Relaxed structures from a DFT study of Ca vacancy in Al2Ca (Fd-3m)

They can include metastable forms and reference structures, such as a clean host or a free molecule. Learned potentials proposed many of the starting structures, and made any amorphous part.

A periodic cell (Al64Ca31), relaxed in r2SCAN:
95
Lattice="7.9829 7.9829 7.9829 -7.9829 7.9829 7.9829 -7.9829 -7.9829 7.9829" pbc="T T T"
Al 0.977 0.977 0.977
Al 0.983 2.971 2.971
Ca -3.992 -3.992 3.991
Ca 0.007 0.006 3.985
Ca -3.992 3.991 3.991
Al -4.988 -1.001 4.993
Al -2.99 1 4.987
Al -0.983 2.998 4.984
Al 0.982 5.011 5.011
Ca 2.099 2.099 5.883
Ca 5.883 5.882 5.883
Ca -1.987 -1.987 5.972
Ca -5.973 1.986 5.996
Ca -2.01 5.996 5.996
Al -4.984 -2.999 6.999
Al -6.968 -1.016 7.009
Al -0.974 1.014 6.967
Al -2.99 2.994 6.982
Al -4.994 4.987 6.982
Al 2.971 5.011 6.999
Al 0.977 7.005 7.005
Ca -7.976 -3.998 7.989
Ca -3.986 -0.008 7.989
Ca 0.007 3.997 7.976
Ca -3.998 7.989 7.989
Ca 3.985 7.975 7.976
Al -5.012 -5.012 8.965
Al -2.972 -2.972 8.965
Al -8.957 -1.016 8.998
Al -0.978 -0.978 8.96
Al -6.968 0.973 8.998
Al 1.015 1.014 8.956
Al -4.988 2.989 8.983
Al 2.998 2.998 8.965
Al -2.995 4.993 8.983
Al 4.984 4.984 8.966
Al -1.015 7.009 8.997
Al 6.968 6.967 8.956
Al 0.974 8.997 8.998
Ca -9.97 1.986 9.993
Ca -1.987 2.009 9.969
Ca -5.996 5.972 9.969
Ca 1.987 5.996 9.992
Ca 5.973 9.969 9.969
Ca -5.884 -2.1 10.082
Ca -2.1 10.082 10.082
Al -8.966 -2.999 10.981
Al -10.973 -1.001 10.977
Al -2.972 -0.984 10.954
Al -4.985 0.982 10.981
Al -6.982 2.989 10.977
Al 1 2.994 10.972
Al -8.984 4.988 10.972
Al -1.001 4.993 10.977
Al -2.999 6.999 10.981
Al 4.988 6.982 10.972
Al -5.011 8.965 10.954
Al 2.989 8.983 10.977
Al 0.983 10.981 10.981
Ca -7.976 -0.007 11.98
Ca -0.007 -0.008 11.968
Ca -3.992 3.991 11.974
Ca -0.007 7.989 11.98
Al -5.012 -0.983 12.994
Al -10.978 1 12.976
Al -2.999 0.982 12.967
Al -8.984 2.994 12.976
Al -1.001 2.988 12.97
Al -6.983 4.993 12.97
Al 1 4.987 12.976
Al -4.984 6.999 12.966
Al -2.972 8.965 12.994
Al -0.983 10.954 12.994
Al 0.983 12.966 12.967
Ca -5.996 2.01 13.979
Ca 1.987 1.986 13.955
Ca -1.987 5.972 13.979
Al -8.998 1.015 14.991
Al -1.015 0.973 14.95
Al -10.982 2.998 14.982
Al -2.995 2.989 14.965
Al -4.988 4.993 14.965
Al -6.968 7.008 14.95
Al -0.978 8.96 14.988
Al -2.972 10.954 14.983
Al 0.974 14.95 14.95
Ca -7.99 3.997 15.972
Ca -3.985 7.989 15.959
Ca -0.007 11.968 15.959
Al -4.994 2.994 16.966
Al -2.99 4.987 16.966
Ca -5.973 5.996 17.952
Al -8.966 5.011 18.937
Al -4.988 8.983 18.955
Al -4.994 6.982 20.953
